Relaxed structures from a DFT study of Al at the Σ5 (210)[001] symmetric tilt grain boundary in fcc Rh

They can include metastable forms and reference structures, such as a clean host or a free molecule. Learned potentials proposed many of the starting structures, and made any amorphous part.

A periodic cell (AlRh149), relaxed in r2SCAN with the first 25 atoms held:
150
Lattice="9.5015 -4.2492 0 0 8.4984 0 0 0 26.248" pbc="T T T"
Rh 6.651 -1.635 1.146
Rh 0.95 2.614 1.146
Rh 4.751 2.614 1.146
Rh 8.551 2.614 1.146
Rh 2.85 6.863 1.146
Rh 8.551 -3.368 1.787
Rh 2.85 0.881 1.787
Rh 6.651 0.881 1.787
Rh 0.95 5.13 1.787
Rh 4.751 5.13 1.787
Rh 8.551 -3.421 24.378
Rh 2.85 0.828 24.378
Rh 6.651 0.828 24.378
Rh 0.95 5.077 24.378
Rh 4.751 5.077 24.378
Rh 6.651 -1.704 25.025
Rh 0.95 2.545 25.025
Rh 4.751 2.545 25.025
Rh 8.551 2.545 25.025
Rh 2.85 6.794 25.025
Rh 0.95 0.021 26.214
Rh 4.751 0.021 26.214
Rh 8.551 0.021 26.214
Rh 2.85 4.27 26.214
Rh 6.651 4.27 26.214
Rh 4.751 -0.816 2.693
Rh 8.551 -0.816 2.692
Rh 2.851 3.433 2.693
Rh 6.651 3.432 2.694
Rh 0.95 7.682 2.694
Rh 6.651 -2.538 3.579
Rh 0.95 1.712 3.579
Rh 4.75 1.711 3.579
Rh 8.551 1.712 3.58
Rh 2.85 5.961 3.579
Rh 2.85 0.029 4.378
Rh 6.65 0.029 4.378
Rh 0.95 4.278 4.378
Rh 4.75 4.277 4.378
Rh 8.551 4.278 4.379
Rh 4.751 -1.675 5.247
Rh 8.551 -1.674 5.246
Rh 2.849 2.575 5.247
Rh 6.651 2.573 5.249
Rh 0.949 6.823 5.249
Rh 0.95 0.88 6.127
Rh 4.751 0.88 6.128
Rh 8.551 0.88 6.129
Rh 2.851 5.13 6.128
Rh 6.651 5.129 6.127
Rh 2.851 -0.808 6.913
Rh 6.651 -0.808 6.914
Rh 0.949 3.441 6.913
Rh 4.75 3.441 6.912
Rh 8.551 3.441 6.914
Rh 8.552 -2.505 7.795
Rh 2.852 1.744 7.796
Rh 6.651 1.744 7.798
Rh 0.951 5.992 7.798
Rh 4.751 5.993 7.796
Rh 0.95 0.041 8.665
Rh 4.751 0.042 8.666
Rh 8.552 0.041 8.67
Rh 2.85 4.292 8.666
Rh 6.652 4.29 8.665
Rh 6.649 -1.64 9.459
Rh 0.952 2.609 9.459
Rh 4.752 2.608 9.46
Rh 8.551 2.606 9.463
Rh 2.849 6.857 9.46
Rh 8.551 -3.365 10.345
Rh 2.847 0.881 10.35
Rh 6.649 0.88 10.357
Rh 0.951 5.129 10.357
Rh 4.754 5.131 10.351
Rh 4.749 -0.821 11.256
Rh 8.552 -0.814 11.265
Rh 2.852 3.429 11.255
Rh 6.653 3.428 11.261
Rh 0.948 7.677 11.261
Rh 6.658 -2.538 11.893
Rh 0.943 1.712 11.893
Rh 4.742 1.718 11.902
Rh 8.551 1.721 11.909
Rh 2.859 5.967 11.902
Rh 2.854 -0.015 13.077
Rh 6.635 -0.04 13.111
Rh 0.969 4.209 13.112
Rh 4.749 4.232 13.079
Rh 8.552 4.282 13.081
Rh 6.636 -2.594 14.273
Rh 4.753 1.638 14.272
Rh 8.551 1.632 14.27
Rh 0.964 1.655 14.273
Rh 2.848 5.887 14.273
Al 8.551 -0.885 14.819
Rh 4.747 -0.88 14.911
Rh 2.855 3.369 14.912
Rh 6.655 3.374 14.894
Rh 0.948 7.623 14.895
Rh 8.551 -3.426 15.81
Rh 2.852 0.822 15.822
Rh 6.663 0.8 15.806
Rh 0.938 5.05 15.806
Rh 4.749 5.071 15.823
Rh 6.658 -1.705 16.704
Rh 0.942 2.545 16.704
Rh 4.75 2.548 16.702
Rh 8.551 2.526 16.693
Rh 2.852 6.797 16.702
Rh 0.95 -0.03 17.492
Rh 4.749 -0.028 17.502
Rh 8.551 -0.031 17.495
Rh 2.852 4.221 17.503
Rh 6.652 4.22 17.492
Rh 8.551 -2.57 18.367
Rh 2.855 1.677 18.378
Rh 6.653 1.671 18.367
Rh 0.948 5.921 18.367
Rh 4.745 5.927 18.378
Rh 6.653 -0.872 19.249
Rh 0.948 3.377 19.249
Rh 8.551 3.372 19.248
Rh 2.847 -0.875 19.253
Rh 4.754 3.374 19.253
Rh 0.949 0.815 20.032
Rh 4.75 0.814 20.03
Rh 2.851 5.063 20.03
Rh 6.652 5.064 20.032
Rh 8.552 0.82 20.054
Rh 4.751 -1.736 20.922
Rh 8.552 -1.735 20.918
Rh 2.85 2.513 20.922
Rh 6.649 2.514 20.92
Rh 0.953 6.763 20.921
Rh 2.851 -0.034 21.79
Rh 6.649 -0.034 21.792
Rh 0.952 4.216 21.791
Rh 4.75 4.216 21.79
Rh 8.551 4.217 21.787
Rh 6.651 -2.599 22.583
Rh 4.751 1.65 22.585
Rh 8.552 1.649 22.582
Rh 0.951 1.651 22.584
Rh 2.85 5.899 22.585
Rh 4.75 -0.872 23.475
Rh 8.552 -0.874 23.476
Rh 2.852 3.376 23.475
Rh 6.651 3.377 23.474
Rh 0.95 7.626 23.475

A periodic cell (AlRh149), relaxed in r2SCAN with the first 25 atoms held:
150
Lattice="9.5015 -4.2492 0 0 8.4984 0 0 0 26.248" pbc="T T T"
Rh 6.651 -1.635 1.146
Rh 0.95 2.614 1.146
Rh 4.751 2.614 1.146
Rh 8.551 2.614 1.146
Rh 2.85 6.863 1.146
Rh 8.551 -3.368 1.787
Rh 2.85 0.881 1.787
Rh 6.651 0.881 1.787
Rh 0.95 5.13 1.787
Rh 4.751 5.13 1.787
Rh 8.551 -3.421 24.378
Rh 2.85 0.828 24.378
Rh 6.651 0.828 24.378
Rh 0.95 5.077 24.378
Rh 4.751 5.077 24.378
Rh 6.651 -1.704 25.025
Rh 0.95 2.545 25.025
Rh 4.751 2.545 25.025
Rh 8.551 2.545 25.025
Rh 2.85 6.794 25.025
Rh 0.95 0.021 26.214
Rh 4.751 0.021 26.214
Rh 8.551 0.021 26.214
Rh 2.85 4.27 26.214
Rh 6.651 4.27 26.214
Rh 4.751 -0.817 2.693
Rh 8.552 -0.817 2.694
Rh 2.851 3.431 2.694
Rh 6.651 3.432 2.694
Rh 0.951 7.681 2.693
Rh 6.651 -2.539 3.579
Rh 0.95 1.71 3.579
Rh 4.751 1.71 3.579
Rh 8.551 1.711 3.579
Rh 2.85 5.959 3.579
Rh 2.85 0.026 4.378
Rh 6.651 0.027 4.378
Rh 0.95 4.276 4.38
Rh 4.75 4.276 4.38
Rh 8.551 4.276 4.378
Rh 4.75 -1.677 5.249
Rh 8.551 -1.678 5.248
Rh 2.85 2.571 5.248
Rh 6.65 2.571 5.249
Rh 0.95 6.821 5.249
Rh 0.95 0.877 6.129
Rh 4.751 0.877 6.129
Rh 8.552 0.877 6.128
Rh 2.851 5.127 6.129
Rh 6.651 5.126 6.128
Rh 2.85 -0.811 6.915
Rh 6.651 -0.812 6.913
Rh 0.951 3.437 6.916
Rh 4.75 3.437 6.916
Rh 8.551 3.437 6.913
Rh 8.552 -2.51 7.798
Rh 2.851 1.739 7.8
Rh 6.652 1.74 7.798
Rh 0.95 5.989 7.797
Rh 4.752 5.989 7.798
Rh 0.95 0.037 8.667
Rh 4.751 0.037 8.667
Rh 8.551 0.036 8.667
Rh 2.851 4.286 8.668
Rh 6.653 4.286 8.667
Rh 6.655 -1.647 9.461
Rh 0.949 2.604 9.463
Rh 4.752 2.604 9.463
Rh 8.548 2.602 9.461
Rh 2.85 6.852 9.461
Rh 8.553 -3.372 10.357
Rh 2.85 0.871 10.357
Rh 6.65 0.877 10.357
Rh 0.948 5.126 10.351
Rh 4.753 5.126 10.352
Rh 4.757 -0.827 11.259
Rh 8.557 -0.825 11.261
Rh 2.851 3.42 11.259
Rh 6.645 3.424 11.261
Rh 0.944 7.672 11.259
Rh 6.649 -2.535 11.902
Rh 0.96 1.702 11.906
Rh 4.741 1.702 11.905
Rh 8.554 1.715 11.902
Rh 2.85 5.946 11.896
Rh 2.852 -0.029 13.072
Rh 6.657 -0.005 13.091
Rh 0.95 4.235 13.093
Rh 4.754 4.234 13.094
Rh 8.547 4.244 13.091
Rh 6.664 -2.614 14.272
Rh 0.977 1.636 14.285
Rh 4.723 1.636 14.285
Rh 8.537 1.635 14.272
Rh 2.85 5.911 14.266
Rh 4.753 -0.866 14.907
Rh 8.553 -0.878 14.912
Rh 2.85 3.387 14.911
Rh 6.651 3.371 14.912
Rh 0.95 7.633 14.908
Rh 8.567 -3.424 15.813
Al 2.85 0.791 15.795
Rh 6.634 0.824 15.813
Rh 0.948 5.077 15.812
Rh 4.752 5.077 15.813
Rh 6.654 -1.701 16.701
Rh 0.957 2.548 16.701
Rh 4.743 2.548 16.701
Rh 8.549 2.549 16.701
Rh 2.851 6.813 16.687
Rh 0.955 -0.015 17.497
Rh 4.745 -0.015 17.497
Rh 8.544 -0.007 17.501
Rh 2.85 4.217 17.503
Rh 6.659 4.242 17.501
Rh 8.553 -2.566 18.368
Rh 2.85 1.689 18.353
Rh 6.65 1.684 18.368
Rh 0.953 5.935 18.364
Rh 4.749 5.935 18.364
Rh 2.851 -0.862 19.242
Rh 6.655 -0.871 19.255
Rh 0.949 3.379 19.251
Rh 4.751 3.379 19.251
Rh 8.547 3.378 19.254
Rh 0.951 0.822 20.032
Rh 4.751 0.822 20.032
Rh 8.551 0.821 20.038
Rh 2.851 5.069 20.031
Rh 6.651 5.07 20.039
Rh 4.749 -1.73 20.915
Rh 8.55 -1.732 20.914
Rh 2.851 2.521 20.931
Rh 6.653 2.518 20.914
Rh 0.952 6.768 20.915
Rh 2.85 -0.027 21.784
Rh 6.652 -0.03 21.791
Rh 0.948 4.22 21.788
Rh 4.753 4.22 21.788
Rh 8.55 4.219 21.79
Rh 6.65 -2.596 22.585
Rh 0.947 1.652 22.585
Rh 4.755 1.652 22.584
Rh 8.553 1.653 22.585
Rh 2.851 5.905 22.583
Rh 4.751 -0.87 23.473
Rh 8.552 -0.871 23.473
Rh 2.851 3.376 23.467
Rh 6.651 3.378 23.473
Rh 0.95 7.628 23.472

A periodic cell (AlRh149), relaxed in r2SCAN with the first 25 atoms held:
150
Lattice="9.5015 -4.2492 0 0 8.4984 0 0 0 26.248" pbc="T T T"
Rh 6.651 -1.635 1.146
Rh 0.95 2.614 1.146
Rh 4.751 2.614 1.146
Rh 8.551 2.614 1.146
Rh 2.85 6.863 1.146
Rh 8.551 -3.368 1.787
Rh 2.85 0.881 1.787
Rh 6.651 0.881 1.787
Rh 0.95 5.13 1.787
Rh 4.751 5.13 1.787
Rh 8.551 -3.421 24.378
Rh 2.85 0.828 24.378
Rh 6.651 0.828 24.378
Rh 0.95 5.077 24.378
Rh 4.751 5.077 24.378
Rh 6.651 -1.704 25.025
Rh 0.95 2.545 25.025
Rh 4.751 2.545 25.025
Rh 8.551 2.545 25.025
Rh 2.85 6.794 25.025
Rh 0.95 0.021 26.214
Rh 4.751 0.021 26.214
Rh 8.551 0.021 26.214
Rh 2.85 4.27 26.214
Rh 6.651 4.27 26.214
Rh 4.75 -0.818 2.693
Rh 8.551 -0.818 2.693
Rh 2.85 3.432 2.694
Rh 6.651 3.431 2.693
Rh 0.95 7.679 2.697
Rh 6.65 -2.539 3.577
Rh 0.95 1.709 3.578
Rh 4.75 1.71 3.577
Rh 8.551 1.709 3.579
Rh 2.85 5.959 3.579
Rh 2.85 0.026 4.378
Rh 6.65 0.026 4.378
Rh 0.949 4.274 4.377
Rh 4.751 4.275 4.378
Rh 8.55 4.275 4.379
Rh 4.751 -1.679 5.248
Rh 8.551 -1.678 5.248
Rh 2.849 2.571 5.248
Rh 6.65 2.57 5.248
Rh 0.949 6.818 5.252
Rh 0.95 0.877 6.128
Rh 4.75 0.876 6.125
Rh 8.55 0.876 6.128
Rh 2.852 5.125 6.128
Rh 6.651 5.125 6.125
Rh 2.851 -0.813 6.912
Rh 6.65 -0.813 6.912
Rh 0.95 3.439 6.915
Rh 4.75 3.436 6.912
Rh 8.549 3.437 6.912
Rh 8.554 -2.51 7.798
Rh 2.848 1.739 7.798
Rh 6.651 1.736 7.8
Rh 0.95 5.988 7.793
Rh 4.75 5.985 7.8
Rh 0.949 0.033 8.668
Rh 4.748 0.034 8.657
Rh 8.553 0.035 8.669
Rh 2.848 4.284 8.669
Rh 6.653 4.283 8.657
Rh 6.646 -1.653 9.454
Rh 0.949 2.607 9.469
Rh 4.754 2.596 9.454
Rh 8.551 2.599 9.461
Rh 2.849 6.849 9.461
Rh 6.652 0.865 10.348
Rh 4.748 5.115 10.348
Rh 8.551 -3.375 10.354
Rh 2.849 0.874 10.354
Rh 0.949 5.132 10.388
Rh 4.761 -0.823 11.245
Rh 6.64 3.427 11.245
Rh 8.558 -0.835 11.264
Rh 2.843 3.415 11.263
Rh 0.949 7.656 11.255
Rh 6.644 -2.549 11.898
Rh 0.949 1.699 11.903
Rh 4.757 1.7 11.898
Rh 8.535 1.71 11.907
Rh 2.865 5.959 11.907
Rh 2.865 0.001 13.089
Rh 6.642 -0.01 13.089
Al 0.95 4.199 13.084
Rh 4.761 4.239 13.089
Rh 8.538 4.252 13.089
Rh 6.645 -2.601 14.273
Rh 0.951 1.646 14.268
Rh 4.756 1.648 14.272
Rh 8.538 1.66 14.261
Rh 2.864 5.909 14.261
Rh 4.763 -0.865 14.92
Rh 8.561 -0.877 14.899
Rh 2.843 3.372 14.899
Rh 6.64 3.384 14.92
Rh 0.951 7.614 14.911
Rh 8.552 -3.421 15.812
Rh 2.85 0.829 15.813
Rh 6.654 0.818 15.817
Rh 0.95 5.087 15.781
Rh 4.748 5.068 15.817
Rh 6.646 -1.703 16.711
Rh 4.755 2.546 16.711
Rh 8.552 2.55 16.703
Rh 0.95 2.557 16.695
Rh 2.849 6.799 16.703
Rh 0.951 -0.018 17.498
Rh 4.75 -0.017 17.508
Rh 8.554 -0.016 17.495
Rh 2.849 4.233 17.496
Rh 6.654 4.232 17.508
Rh 8.553 -2.561 18.369
Rh 2.849 1.688 18.369
Rh 6.651 1.685 18.366
Rh 0.95 5.937 18.373
Rh 4.751 5.934 18.366
Rh 0.95 3.385 19.249
Rh 2.852 -0.867 19.253
Rh 6.652 -0.867 19.253
Rh 4.75 3.382 19.253
Rh 8.55 3.383 19.253
Rh 0.951 0.822 20.035
Rh 4.751 0.82 20.039
Rh 8.55 0.82 20.035
Rh 2.853 5.069 20.035
Rh 6.652 5.069 20.039
Rh 4.752 -1.733 20.92
Rh 8.552 -1.732 20.92
Rh 2.851 2.517 20.92
Rh 6.651 2.516 20.92
Rh 0.951 6.764 20.914
Rh 2.85 -0.031 21.789
Rh 6.651 -0.031 21.79
Rh 0.95 4.217 21.79
Rh 4.751 4.218 21.79
Rh 8.552 4.218 21.789
Rh 6.651 -2.597 22.585
Rh 0.951 1.652 22.584
Rh 4.752 1.652 22.586
Rh 8.552 1.652 22.583
Rh 2.851 5.901 22.584
Rh 4.751 -0.872 23.474
Rh 8.552 -0.872 23.474
Rh 2.851 3.378 23.474
Rh 6.652 3.377 23.474
Rh 0.951 7.626 23.47

A slab (AlRh150, net moment 6.2 μB), relaxed in r2SCAN with the first 25 atoms held:
151
Lattice="9.5015 -4.2492 0 0 8.4984 0 0 0 37.74" pbc="T T F"
Rh 8.548 -3.457 17.471
Rh 2.847 0.792 17.471
Rh 6.647 0.792 17.471
Rh 0.946 5.041 17.471
Rh 4.747 5.041 17.471
Rh 6.647 -1.758 18.122
Rh 0.947 2.491 18.122
Rh 4.747 2.491 18.122
Rh 8.548 2.491 18.122
Rh 2.847 6.74 18.122
Rh 0.947 0.028 19.313
Rh 4.747 0.028 19.313
Rh 8.548 0.028 19.313
Rh 2.847 4.278 19.313
Rh 6.647 4.278 19.313
Rh 6.647 -1.56 20.485
Rh 0.947 2.688 20.485
Rh 4.747 2.688 20.485
Rh 8.548 2.688 20.485
Rh 2.847 6.938 20.485
Rh 8.548 -3.306 21.118
Rh 2.847 0.943 21.118
Rh 6.647 0.943 21.118
Rh 0.946 5.192 21.118
Rh 4.747 5.192 21.118
Al 0.944 6.661 5.801
Rh 2.793 -0.094 6.445
Rh 0.944 4.183 6.449
Rh 8.597 4.156 6.445
Rh 6.627 -0.089 6.487
Rh 4.763 4.16 6.488
Rh 8.519 1.602 7.236
Rh 2.872 5.852 7.236
Rh 6.644 -2.634 7.253
Rh 0.945 1.622 7.265
Rh 4.747 1.615 7.253
Rh 4.725 -0.946 7.994
Rh 8.545 -0.95 7.995
Rh 2.845 3.3 7.996
Rh 6.665 3.303 7.994
Rh 0.944 7.59 8.111
Rh 8.54 -3.462 8.919
Rh 2.851 0.788 8.92
Rh 6.633 0.78 8.926
Rh 0.945 5.026 8.909
Rh 4.758 5.029 8.925
Rh 6.646 -1.752 9.772
Rh 0.945 2.493 9.764
Rh 4.745 2.497 9.772
Rh 8.543 2.491 9.782
Rh 2.848 6.741 9.782
Rh 0.945 -0.06 10.63
Rh 4.737 -0.071 10.594
Rh 8.545 -0.067 10.588
Rh 2.847 4.182 10.588
Rh 6.656 4.178 10.594
Rh 8.548 -2.616 11.462
Rh 2.844 1.633 11.462
Rh 6.641 1.623 11.456
Rh 0.946 5.872 11.452
Rh 4.751 5.872 11.455
Rh 2.848 -0.93 12.325
Rh 6.644 -0.93 12.314
Rh 0.946 3.322 12.316
Rh 4.749 3.319 12.314
Rh 8.546 3.319 12.325
Rh 0.946 0.765 13.136
Rh 4.745 0.761 13.128
Rh 8.545 0.762 13.124
Rh 2.848 5.011 13.124
Rh 6.648 5.011 13.128
Rh 4.748 -1.782 14.017
Rh 8.549 -1.78 14.013
Rh 2.845 2.47 14.013
Rh 6.645 2.468 14.018
Rh 0.946 6.716 14.018
Rh 2.847 -0.082 14.874
Rh 6.647 -0.082 14.871
Rh 0.947 4.169 14.875
Rh 4.748 4.167 14.871
Rh 8.549 4.167 14.874
Rh 6.649 -2.647 15.671
Rh 0.946 1.604 15.674
Rh 4.745 1.602 15.671
Rh 8.546 1.601 15.67
Rh 2.848 5.85 15.67
Rh 4.748 -0.913 16.568
Rh 8.547 -0.912 16.566
Rh 2.847 3.337 16.566
Rh 6.647 3.337 16.568
Rh 0.947 7.586 16.569
Rh 4.747 -0.757 22.038
Rh 8.548 -0.757 22.037
Rh 2.847 3.493 22.038
Rh 6.648 3.492 22.038
Rh 0.947 7.742 22.038
Rh 6.647 -2.474 22.91
Rh 0.947 1.775 22.91
Rh 4.747 1.776 22.91
Rh 8.548 1.775 22.91
Rh 2.847 6.025 22.91
Rh 2.847 0.09 23.712
Rh 6.648 0.09 23.712
Rh 0.947 4.339 23.712
Rh 4.748 4.339 23.712
Rh 8.548 4.339 23.712
Rh 4.747 -1.618 24.595
Rh 8.547 -1.618 24.595
Rh 2.846 2.631 24.595
Rh 6.647 2.631 24.595
Rh 0.946 6.881 24.595
Rh 0.947 0.937 25.454
Rh 4.747 0.937 25.454
Rh 8.548 0.937 25.454
Rh 2.847 5.186 25.454
Rh 6.648 5.186 25.454
Rh 2.846 -0.752 26.271
Rh 6.647 -0.752 26.271
Rh 0.946 3.498 26.271
Rh 4.746 3.498 26.271
Rh 8.547 3.498 26.271
Rh 8.547 -2.447 27.142
Rh 2.846 1.802 27.142
Rh 6.647 1.802 27.141
Rh 0.946 6.051 27.142
Rh 4.747 6.052 27.141
Rh 0.945 0.113 27.977
Rh 4.746 0.113 27.977
Rh 8.547 0.113 27.977
Rh 2.846 4.362 27.977
Rh 6.646 4.362 27.977
Rh 6.646 -1.592 28.814
Rh 0.945 2.657 28.814
Rh 4.746 2.657 28.814
Rh 8.547 2.657 28.814
Rh 2.846 6.906 28.814
Rh 8.546 -3.331 29.726
Rh 2.845 0.918 29.726
Rh 6.646 0.918 29.726
Rh 0.945 5.168 29.726
Rh 4.745 5.168 29.726
Rh 4.746 -0.763 30.489
Rh 8.547 -0.764 30.489
Rh 2.846 3.486 30.489
Rh 6.646 3.486 30.489
Rh 0.945 7.735 30.489
Rh 6.647 -2.457 31.247
Rh 0.946 1.792 31.247
Rh 4.747 1.792 31.247
Rh 8.547 1.792 31.247
Rh 2.846 6.042 31.247

A slab (AlRh149, net moment 7.5 μB), relaxed in r2SCAN with the first 25 atoms held:
150
Lattice="9.5015 -4.2492 0 0 8.4984 0 0 0 37.74" pbc="T T F"
Rh 8.548 -3.457 17.471
Rh 2.847 0.792 17.471
Rh 6.647 0.792 17.471
Rh 0.946 5.041 17.471
Rh 4.747 5.041 17.471
Rh 6.647 -1.758 18.122
Rh 0.947 2.491 18.122
Rh 4.747 2.491 18.122
Rh 8.548 2.491 18.122
Rh 2.847 6.74 18.122
Rh 0.947 0.028 19.313
Rh 4.747 0.028 19.313
Rh 8.548 0.028 19.313
Rh 2.847 4.278 19.313
Rh 6.647 4.278 19.313
Rh 6.647 -1.56 20.485
Rh 0.947 2.688 20.485
Rh 4.747 2.688 20.485
Rh 8.548 2.688 20.485
Rh 2.847 6.938 20.485
Rh 8.548 -3.306 21.118
Rh 2.847 0.943 21.118
Rh 6.647 0.943 21.118
Rh 0.946 5.192 21.118
Rh 4.747 5.192 21.118
Rh 2.845 -0.076 6.494
Rh 6.646 -0.076 6.494
Rh 0.945 4.174 6.494
Rh 4.746 4.174 6.494
Rh 8.546 4.174 6.494
Rh 6.646 -2.635 7.256
Rh 0.945 1.614 7.256
Rh 4.745 1.614 7.256
Rh 8.546 1.614 7.256
Rh 2.845 5.863 7.256
Rh 4.745 -0.954 8.012
Rh 8.545 -0.954 8.012
Rh 2.844 3.295 8.012
Rh 6.645 3.295 8.012
Rh 0.944 7.544 8.012
Rh 8.546 -3.464 8.923
Rh 2.845 0.785 8.923
Rh 6.646 0.785 8.923
Rh 0.945 5.034 8.923
Rh 4.745 5.034 8.923
Rh 6.646 -1.754 9.776
Rh 0.945 2.495 9.776
Rh 4.745 2.495 9.776
Rh 8.546 2.495 9.776
Rh 2.845 6.744 9.776
Rh 0.945 -0.071 10.595
Rh 4.746 -0.071 10.595
Rh 8.547 -0.071 10.595
Rh 2.846 4.178 10.595
Rh 6.646 4.179 10.595
Rh 8.546 -2.624 11.459
Rh 2.845 1.626 11.459
Rh 6.646 1.626 11.459
Rh 0.945 5.875 11.459
Rh 4.746 5.875 11.459
Rh 2.846 -0.932 12.316
Rh 6.647 -0.931 12.316
Rh 0.946 3.318 12.316
Rh 4.747 3.318 12.316
Rh 8.547 3.318 12.316
Rh 0.946 0.76 13.127
Rh 4.746 0.76 13.127
Rh 8.547 0.76 13.127
Rh 2.846 5.01 13.127
Rh 6.646 5.01 13.127
Rh 4.747 -1.781 14.018
Rh 8.547 -1.781 14.018
Rh 2.846 2.468 14.018
Rh 6.647 2.468 14.018
Rh 0.946 6.717 14.018
Rh 2.847 -0.083 14.872
Rh 6.648 -0.083 14.872
Rh 0.947 4.167 14.872
Rh 4.748 4.167 14.872
Rh 8.548 4.167 14.872
Rh 6.647 -2.648 15.671
Rh 0.946 1.601 15.671
Rh 4.746 1.601 15.671
Rh 8.547 1.601 15.671
Rh 2.846 5.851 15.671
Rh 4.747 -0.913 16.567
Rh 8.548 -0.913 16.567
Rh 2.847 3.337 16.567
Rh 6.648 3.337 16.567
Rh 0.947 7.586 16.566
Rh 4.747 -0.756 22.036
Rh 8.548 -0.756 22.035
Rh 2.847 3.494 22.036
Rh 6.647 3.493 22.036
Rh 0.947 7.741 22.036
Rh 6.646 -2.474 22.909
Rh 0.946 1.773 22.905
Rh 4.749 1.776 22.909
Rh 8.549 1.776 22.911
Rh 2.846 6.026 22.911
Rh 2.848 0.091 23.712
Rh 6.65 0.09 23.71
Rh 0.947 4.338 23.719
Rh 4.746 4.34 23.71
Rh 8.547 4.341 23.712
Rh 4.748 -1.616 24.592
Rh 8.543 -1.617 24.592
Rh 2.852 2.632 24.592
Rh 6.646 2.633 24.592
Rh 0.946 6.884 24.597
Rh 4.749 0.937 25.449
Rh 6.646 5.187 25.449
Rh 0.947 0.941 25.453
Rh 8.543 0.941 25.456
Rh 2.851 5.19 25.456
Rh 0.946 3.507 26.234
Rh 6.648 -0.751 26.279
Rh 2.844 -0.748 26.272
Rh 4.745 3.498 26.28
Rh 8.549 3.501 26.272
Rh 8.55 -2.448 27.141
Rh 2.844 1.802 27.141
Rh 6.648 1.806 27.136
Rh 0.946 6.05 27.149
Rh 4.745 6.054 27.135
Rh 0.945 0.12 27.987
Rh 4.756 0.106 27.961
Rh 8.549 0.105 27.985
Rh 2.843 4.354 27.985
Rh 6.638 4.356 27.961
Rh 6.652 -1.602 28.822
Rh 4.74 2.647 28.822
Rh 0.946 2.678 28.79
Rh 8.545 2.661 28.818
Rh 2.847 6.91 28.817
Rh 8.545 -3.332 29.738
Rh 2.847 0.917 29.737
Rh 6.639 0.926 29.707
Rh 0.944 5.155 29.733
Rh 4.752 5.176 29.707
Rh 4.753 -0.769 30.491
Rh 8.549 -0.772 30.514
Rh 2.843 3.479 30.515
Rh 6.639 3.479 30.491
Rh 0.945 7.72 30.481
Al 0.946 1.771 31.127
Rh 6.637 -2.472 31.247
Rh 4.756 1.777 31.247
Rh 8.533 1.792 31.25
Rh 2.86 6.041 31.249
